Relaxed crystal structures

Sc7Si3 (P4/mmm), relaxed in r2SCAN:
{"group": "P4/mmm", "cell": {"a": 4.273, "c": 12.143}, "sites": [["Sc", "1a", 0, 0, 0], ["Sc", "2h", 0.5, 0.5, 0.1455], ["Sc", "4i", 0, 0.5, 0.3612], ["Si", "1d", 0.5, 0.5, 0.5], ["Si", "2g", 0, 0, 0.2199]]}

Sc7Si3 (P63mc), relaxed in r2SCAN:
{"group": "P6_3mc", "cell": {"a": 9.263, "c": 5.702}, "sites": [["Sc", "2b", "1/3", "2/3", 0.03], ["Sc", "6c", 0.1219, 0.8781, 0.229], ["Sc", "6c", 0.5316, 0.4684, -0.0183], ["Si", "6c", 0.8086, 0.1914, 0.2702]]}

Sc7Si3 (Pnma), relaxed in r2SCAN:
{"group": "Pnma", "cell": {"a": 5.703, "b": 9.281, "c": 16.096}, "sites": [["Sc", "4c", 0.0175, 0.25, 0.6303], ["Sc", "4c", 0.2358, 0.25, 0.2168], ["Sc", "4c", 0.2711, 0.25, 0.4112], ["Sc", "8d", 0.0161, 0.0669, 0.8111], ["Sc", "8d", 0.249, 0.0461, 0.0149], ["Si", "4c", 0.4722, 0.25, 0.5597], ["Si", "8d", 0.0232, 0.0351, 0.3459]]}

Sc7Si3 (I4/mcm), relaxed in r2SCAN:
{"group": "I4/mcm", "cell": {"a": 14.279, "c": 8.27}, "sites": [["Sc", "4a", 0, 0, 0.25], ["Sc", "4b", 0, 0.5, 0.25], ["Sc", "16k", 0.123, 0.1179, 0], ["Sc", "16k", 0.0208, 0.324, 0], ["Sc", "16l", 0.17, 0.67, 0.2012], ["Si", "8h", 0.2799, 0.7799, 0], ["Si", "16j", 0.1965, 0, 0.25]]}

Sc7Si3 (Pnma), relaxed in r2SCAN:
{"group": "Pnma", "cell": {"a": 7.386, "b": 20.154, "c": 5.669}, "sites": [["Sc", "4c", 0.1595, 0.25, 0.8835], ["Sc", "8d", 0.3098, 0.1741, 0.3765], ["Sc", "8d", 0.4564, 0.1137, 0.8808], ["Sc", "8d", 0.336, 0.0172, 0.3134], ["Si", "4c", 0.0044, 0.25, 0.4374], ["Si", "8d", 0.6169, 0.1027, 0.4388]]}

Sc7Si3 (R-3), relaxed in r2SCAN:
{"group": "R-3", "cell": {"a": 7.883, "c": 92.815}, "sites": [["Sc", "6c", 0, 0, 0.2056], ["Sc", "6c", 0, 0, 0.2388], ["Sc", "6c", 0, 0, 0.2704], ["Sc", "6c", 0, 0, 0.3019], ["Sc", "6c", 0, 0, 0.3333], ["Sc", "6c", 0, 0, 0.3648], ["Sc", "6c", 0, 0, 0.3963], ["Sc", "6c", 0, 0, 0.4279], ["Sc", "6c", 0, 0, 0.4596], ["Sc", "6c", 0, 0, 0.1676], ["Sc", "18f", 0.242, 0, 0.0157], ["Sc", "18f", 0.758, 0, 0.0471], ["Sc", "18f", 0.243, 0.0004, 0.0785], ["Sc", "18f", 0.7556, -0.001, 0.1091], ["Sc", "18f", 0.2458, 0.0239, 0.1392], ["Sc", "18f", 0.0704, 0.6248, 0.1534], ["Si", "18f", 0.6055, 0, 0.0157], ["Si", "18f", 0.3945, 0, 0.0472], ["Si", "18f", 0.6057, -0.0001, 0.0786], ["Si", "18f", 0.3977, 0.0031, 0.1104]]}

Sc7Si3 (P312), relaxed in r2SCAN:
{"group": "P312", "cell": {"a": 7.873, "c": 31.107}, "sites": [["Sc", "1c", "1/3", "2/3", 0], ["Sc", "1e", "2/3", "1/3", 0], ["Sc", "1b", 0, 0, 0.5], ["Sc", "1f", "2/3", "1/3", 0.5], ["Sc", "2h", "1/3", "2/3", 0.0939], ["Sc", "2h", "1/3", "2/3", 0.188], ["Sc", "2h", "1/3", "2/3", 0.2825], ["Sc", "2h", "1/3", "2/3", 0.3783], ["Sc", "2i", "2/3", "1/3", 0.0939], ["Sc", "2i", "2/3", "1/3", 0.1879], ["Sc", "2i", "2/3", "1/3", 0.2822], ["Sc", "2i", "2/3", "1/3", 0.3809], ["Sc", "6l", 0.2419, 0, 0.0469], ["Sc", "6l", 0.758, 0, 0.1407], ["Sc", "6l", 0.2428, 0.0003, 0.2341], ["Sc", "6l", 0.7561, -0.0011, 0.3256], ["Sc", "6l", 0.2474, 0.0249, 0.4145], ["Sc", "6l", 0.0739, 0.636, 0.4592], ["Si", "6l", 0.6055, 0, 0.0469], ["Si", "6l", 0.3946, 0, 0.1408], ["Si", "6l", 0.6055, -0.0002, 0.2346], ["Si", "6l", 0.3981, 0.003, 0.3296]]}

Sc7Si3 (R-3), relaxed in r2SCAN:
{"group": "R-3", "cell": {"a": 7.866, "c": 46.794}, "sites": [["Sc", "6c", 0, 0, 0.0385], ["Sc", "6c", 0, 0, 0.1038], ["Sc", "6c", 0, 0, 0.1668], ["Sc", "6c", 0, 0, 0.2297], ["Sc", "6c", 0, 0, 0.2936], ["Sc", "18f", 0.0003, 0.243, 0.5309], ["Sc", "18f", 0.0012, 0.2439, 0.4086], ["Sc", "18f", 0.0302, 0.2511, 0.6508], ["Si", "18f", 0.0002, 0.3945, 0.4688], ["Si", "18f", 0.0025, 0.3982, 0.5945]]}
